Relaxed structures: Pmc21 InGaN2(100) [wurtzite (11-20)] on Fm-3m Be2C(111)

1 cell of InGaN2(100) on 4 of Be2C(111), with [001] along [1-21]; the film is strained by +4.6% and −2.8% in the plane and −0.7% along its normal. The learned potential PET-MAD placed the film on the substrate, for up to three pairs of terminations. DFT then relaxed up to 6 Å on each side of the interface, with the rest of the substrate held and the rest of the film rigid, and the same atoms of each slab alone.

The interface (64 Be, 32 C, 14 Ga, 14 In and 28 N atoms), relaxed in r2SCAN+rVV10:
152
Lattice="0 5.2971 0 -6.1166 0 0 0 0 56" pbc="T T F"
Be -4.587 0.885 7.038
Be -1.529 0.885 7.038
Be -3.058 3.534 7.038
Be 0 3.534 7.038
C -6.115 1.767 7.511
C -3.057 1.767 7.511
C -4.586 4.415 7.511
C -1.528 4.415 7.511
Be -6.115 0.002 8.132
Be -3.057 0.002 8.132
Be -4.586 2.65 8.132
Be -1.528 2.65 8.132
Be -6.115 1.767 9.387
Be -3.057 1.767 9.387
Be -4.586 4.415 9.387
Be -1.528 4.415 9.387
C -3.058 0.001 10.024
C 0 0.001 10.024
C -4.587 2.649 10.024
C -1.529 2.649 10.024
Be -4.587 0.883 10.633
Be -1.529 0.883 10.633
Be -3.058 3.532 10.633
Be 0 3.532 10.633
Be -3.058 0 11.875
Be 0 0 11.875
Be -4.587 2.649 11.875
Be -1.529 2.649 11.875
C -4.587 0.883 12.499
C -1.529 0.883 12.499
C -3.058 3.531 12.499
C 0 3.531 12.499
Be -3.058 1.766 13.123
Be 0 1.766 13.123
Be -4.587 4.414 13.123
Be -1.529 4.414 13.123
Be -4.587 0.883 14.372
Be -1.529 0.883 14.372
Be -3.058 3.531 14.372
Be 0 3.531 14.372
C -3.058 1.766 14.996
C 0 1.766 14.996
C -4.587 4.414 14.996
C -1.529 4.414 14.996
Be -3.058 0 15.62
Be 0 0 15.62
Be -4.587 2.649 15.62
Be -1.529 2.649 15.62
Be -3.058 1.766 16.869
Be 0 1.766 16.869
Be -4.587 4.414 16.869
Be -1.529 4.414 16.869
C -3.058 0 17.493
C 0 0 17.493
C -4.587 2.649 17.493
C -1.529 2.649 17.493
Be -4.587 0.883 18.117
Be -1.529 0.883 18.117
Be -3.058 3.531 18.117
Be 0 3.531 18.117
Be -3.058 0 19.366
Be 0 0 19.366
Be -4.587 2.649 19.366
Be -1.529 2.649 19.366
C -4.587 0.883 19.99
C -1.529 0.883 19.99
C -3.058 3.531 19.99
C 0 3.531 19.99
Be -3.058 1.766 20.614
Be 0 1.766 20.614
Be -4.587 4.414 20.614
Be -1.529 4.414 20.614
Be -4.585 0.877 21.863
Be -1.528 0.89 21.864
Be -3.061 3.526 21.863
Be -0.002 3.538 21.864
C -3.047 1.767 22.468
C -0.019 1.77 22.501
C -4.599 4.415 22.468
C -1.51 4.418 22.501
Be -6.114 0.032 23.104
Be -4.601 2.622 23.091
Be -1.531 2.681 23.104
Be -3.045 5.27 23.091
Be -3.012 1.725 24.334
Be -4.634 4.373 24.334
Be -0.073 1.789 24.486
Be -1.456 4.438 24.486
C -4.556 2.608 24.912
C -3.09 5.256 24.912
C -6.059 0.01 25.074
C -1.587 2.658 25.074
Be -4.53 0.885 25.326
Be -3.116 3.534 25.326
Be -1.833 0.791 25.881
Be -5.813 3.44 25.881
In -5.845 0.285 27.478
N -1.793 0.799 27.544
In -1.8 2.933 27.478
N -5.852 3.447 27.544
Ga -2.83 0.273 29.068
N -4.637 0.994 29.053
Ga -4.815 2.921 29.068
N -3.009 3.642 29.052
In -5.838 0.29 30.717
N -1.864 0.77 30.736
In -1.807 2.941 30.717
N -5.781 3.418 30.736
Ga -2.854 0.266 32.371
N -4.675 0.976 32.372
Ga -4.791 2.907 32.371
N -2.971 3.627 32.371
In -5.842 0.281 34.032
N -1.873 0.769 34.031
In -1.806 2.939 34.029
N -5.779 3.411 34.03
Ga -2.854 0.266 35.69
N -4.675 0.976 35.691
Ga -4.791 2.907 35.689
N -2.971 3.627 35.689
N -1.873 0.769 37.349
In -1.806 2.939 37.347
N -5.779 3.411 37.348
In -5.842 0.281 37.35
Ga -2.854 0.266 39.008
N -4.675 0.976 39.009
Ga -4.791 2.907 39.008
N -2.971 3.627 39.007
In -5.842 0.281 40.668
N -1.873 0.769 40.667
In -1.806 2.939 40.666
N -5.779 3.411 40.666
Ga -2.854 0.266 42.326
N -4.675 0.976 42.327
Ga -4.791 2.907 42.326
N -2.971 3.627 42.325
In -5.842 0.281 43.986
N -1.873 0.769 43.985
In -1.806 2.939 43.984
N -5.779 3.411 43.984
Ga -2.874 0.256 45.6
Ga -4.777 2.905 45.601
N -4.698 0.968 45.66
N -2.953 3.615 45.659
N -1.881 0.79 47.264
N -5.77 3.441 47.264
In -5.881 0.306 47.379
In -1.766 2.953 47.376
Ga -3.092 0.19 48.648
Ga -4.556 2.839 48.648
N -4.699 1.041 48.981
N -2.949 3.689 48.977

The strained slab of Pmc21 InGaN2(100) [wurtzite (11-20)] alone (14 Ga, 14 In and 28 N atoms), relaxed in r2SCAN+rVV10:
56
Lattice="0 5.2971 0 -6.1166 0 0 0 0 34.56" pbc="T T F"
N -1.843 0.822 6.529
N -5.798 3.471 6.529
In -5.941 0.247 6.591
In -1.699 2.896 6.591
Ga -2.836 0.309 8.105
N -4.651 1.025 8.093
Ga -4.805 2.958 8.106
N -2.99 3.674 8.092
In -5.834 0.329 9.782
N -1.868 0.806 9.801
In -1.807 2.979 9.782
N -5.773 3.453 9.801
Ga -2.852 0.303 11.437
N -4.674 1.014 11.438
Ga -4.79 2.945 11.437
N -2.97 3.665 11.436
In -5.841 0.319 13.097
N -1.871 0.807 13.096
In -1.805 2.977 13.095
N -5.778 3.449 13.095
Ga -2.852 0.303 14.755
N -4.674 1.014 14.756
Ga -4.79 2.945 14.755
N -2.97 3.665 14.754
In -5.841 0.319 16.416
N -1.871 0.807 16.414
In -1.805 2.977 16.413
N -5.778 3.449 16.413
Ga -2.852 0.303 18.073
N -4.674 1.014 18.074
Ga -4.79 2.945 18.073
N -2.97 3.665 18.072
In -5.841 0.319 19.734
N -1.871 0.807 19.733
In -1.805 2.977 19.731
N -5.778 3.449 19.732
Ga -2.852 0.303 21.391
N -4.674 1.014 21.393
Ga -4.79 2.945 21.391
N -2.97 3.665 21.391
In -1.805 2.977 23.049
N -5.778 3.449 23.05
In -5.841 0.319 23.052
N -1.871 0.807 23.051
Ga -2.873 0.294 24.666
N -4.696 1.006 24.726
Ga -4.775 2.943 24.666
N -2.951 3.653 24.725
N -1.88 0.828 26.33
N -5.768 3.479 26.33
In -5.88 0.344 26.444
In -1.765 2.991 26.441
Ga -3.09 0.228 27.713
Ga -4.555 2.877 27.713
N -4.698 1.079 28.047
N -2.948 3.727 28.043

The interface (64 Be, 32 C, 14 Ga, 14 In and 28 N atoms), relaxed in r2SCAN+rVV10:
152
Lattice="0 5.2971 0 -6.1166 0 0 0 0 56" pbc="T T F"
Be -4.587 0.885 7.14
Be -1.529 0.885 7.14
Be -3.058 3.534 7.14
Be 0 3.534 7.14
C -6.115 1.767 7.613
C -3.057 1.767 7.613
C -4.586 4.415 7.613
C -1.528 4.415 7.613
Be -6.115 0.002 8.234
Be -3.057 0.002 8.234
Be -4.586 2.65 8.234
Be -1.528 2.65 8.234
Be -6.115 1.767 9.489
Be -3.057 1.767 9.489
Be -4.586 4.415 9.489
Be -1.528 4.415 9.489
C -3.058 0.001 10.125
C 0 0.001 10.125
C -4.587 2.649 10.125
C -1.529 2.649 10.125
Be -4.587 0.883 10.735
Be -1.529 0.883 10.735
Be -3.058 3.532 10.735
Be 0 3.532 10.735
Be -3.058 0 11.976
Be 0 0 11.976
Be -4.587 2.649 11.976
Be -1.529 2.649 11.976
C -4.587 0.883 12.601
C -1.529 0.883 12.601
C -3.058 3.531 12.601
C 0 3.531 12.601
Be -3.058 1.766 13.225
Be 0 1.766 13.225
Be -4.587 4.414 13.225
Be -1.529 4.414 13.225
Be -4.587 0.883 14.474
Be -1.529 0.883 14.474
Be -3.058 3.531 14.474
Be 0 3.531 14.474
C -3.058 1.766 15.098
C 0 1.766 15.098
C -4.587 4.414 15.098
C -1.529 4.414 15.098
Be -3.058 0 15.722
Be 0 0 15.722
Be -4.587 2.649 15.722
Be -1.529 2.649 15.722
Be -3.058 1.766 16.971
Be 0 1.766 16.971
Be -4.587 4.414 16.971
Be -1.529 4.414 16.971
C -3.058 0 17.595
C 0 0 17.595
C -4.587 2.649 17.595
C -1.529 2.649 17.595
Be -4.587 0.883 18.219
Be -1.529 0.883 18.219
Be -3.058 3.531 18.219
Be 0 3.531 18.219
Be -3.058 0 19.468
Be 0 0 19.468
Be -4.587 2.649 19.468
Be -1.529 2.649 19.468
C -4.587 0.883 20.092
C -1.529 0.883 20.092
C -3.058 3.531 20.092
C 0 3.531 20.092
Be -3.058 1.766 20.716
Be 0 1.766 20.716
Be -4.587 4.414 20.716
Be -1.529 4.414 20.716
Be -4.582 0.879 21.964
Be -1.53 0.886 21.967
Be -3.063 3.528 21.964
Be 0.001 3.534 21.967
C -3.049 1.766 22.57
C -0.015 1.768 22.602
C -4.596 4.414 22.57
C -1.514 4.416 22.602
Be -6.106 0.021 23.2
Be -4.591 2.627 23.198
Be -1.539 2.67 23.2
Be -3.054 5.275 23.198
Be -3.029 1.736 24.451
Be -0.04 1.774 24.55
Be -4.616 4.385 24.451
Be -1.488 4.422 24.549
C -4.56 2.615 25.031
C -3.085 5.263 25.031
C -6.07 0.017 25.163
C -1.575 2.665 25.163
Be -4.538 0.887 25.498
Be -3.108 3.535 25.498
Be -1.672 0.81 25.837
Be -5.973 3.459 25.837
N -1.596 0.843 27.482
N -6.049 3.492 27.482
Ga -6.004 0.066 27.555
Ga -1.641 2.714 27.554
In -2.807 0.103 29.008
In -4.837 2.752 29.007
N -4.909 0.602 29.07
N -2.735 3.25 29.07
Ga -5.928 0.067 30.714
N -1.622 0.783 30.683
Ga -1.716 2.713 30.713
N -6.023 3.433 30.682
In -2.78 0.095 32.344
N -4.927 0.582 32.343
In -4.861 2.752 32.341
N -2.717 3.225 32.342
Ga -5.908 0.079 34.002
N -1.613 0.789 34.003
Ga -1.729 2.72 34.002
N -6.026 3.44 34.001
In -2.78 0.095 35.662
N -4.927 0.582 35.661
In -4.861 2.752 35.66
N -2.717 3.225 35.66
Ga -5.908 0.079 37.32
N -1.613 0.789 37.321
Ga -1.729 2.72 37.32
N -6.026 3.44 37.319
In -2.78 0.095 38.98
N -4.927 0.582 38.979
In -4.861 2.752 38.978
N -2.717 3.225 38.978
Ga -5.908 0.079 40.638
N -1.613 0.789 40.639
Ga -1.729 2.72 40.638
N -6.026 3.44 40.637
In -2.78 0.095 42.299
N -4.927 0.582 42.297
In -4.861 2.752 42.296
N -2.717 3.225 42.297
Ga -5.908 0.079 43.956
N -1.613 0.789 43.957
Ga -1.729 2.72 43.956
N -6.026 3.44 43.955
In -2.772 0.098 45.606
N -4.923 0.576 45.602
In -4.863 2.749 45.6
N -2.713 3.223 45.601
Ga -5.892 0.083 47.293
N -1.593 0.798 47.301
Ga -1.742 2.731 47.291
N -6.041 3.448 47.299
In -2.895 0.015 48.788
In -4.74 2.663 48.783
N -4.91 0.6 48.88
N -2.727 3.25 48.873

The strained slab of Pmc21 InGaN2(100) [wurtzite (11-20)] alone (14 Ga, 14 In and 28 N atoms), relaxed in r2SCAN+rVV10:
56
Lattice="0 5.2971 0 -6.1166 0 0 0 0 34.56" pbc="T T F"
N -1.639 0.85 6.519
N -6.004 3.499 6.518
Ga -1.493 2.646 6.847
Ga -0.032 5.294 6.848
In -2.819 0.122 8.12
In -4.822 2.771 8.119
N -4.933 0.612 8.233
N -2.709 3.261 8.233
N -1.632 0.786 9.839
N -6.01 3.437 9.837
Ga -5.928 0.075 9.889
Ga -1.713 2.722 9.888
In -2.779 0.101 11.509
N -4.926 0.589 11.508
In -4.86 2.759 11.507
N -2.716 3.231 11.507
Ga -5.907 0.086 13.167
N -1.612 0.795 13.168
Ga -1.728 2.727 13.167
N -6.024 3.447 13.166
In -2.779 0.101 14.828
N -4.926 0.589 14.826
In -4.86 2.759 14.825
N -2.716 3.231 14.825
Ga -5.907 0.086 16.485
N -1.612 0.795 16.486
Ga -1.728 2.727 16.485
N -6.024 3.447 16.485
In -2.779 0.101 18.146
N -4.926 0.589 18.144
In -4.86 2.759 18.143
N -2.716 3.231 18.144
Ga -5.907 0.086 19.803
N -1.612 0.795 19.805
Ga -1.728 2.727 19.803
N -6.024 3.447 19.803
In -2.779 0.101 21.464
N -4.926 0.589 21.463
In -4.86 2.759 21.461
N -2.716 3.231 21.462
Ga -5.907 0.086 23.122
N -1.612 0.795 23.123
Ga -1.728 2.727 23.122
N -6.024 3.447 23.121
In -2.771 0.105 24.771
N -4.922 0.582 24.768
In -4.862 2.756 24.766
N -2.712 3.229 24.766
Ga -5.891 0.09 26.458
N -1.592 0.805 26.467
Ga -1.741 2.738 26.457
N -6.04 3.455 26.465
In -4.738 2.669 27.948
In -2.894 0.021 27.953
N -4.909 0.606 28.045
N -2.726 3.256 28.039
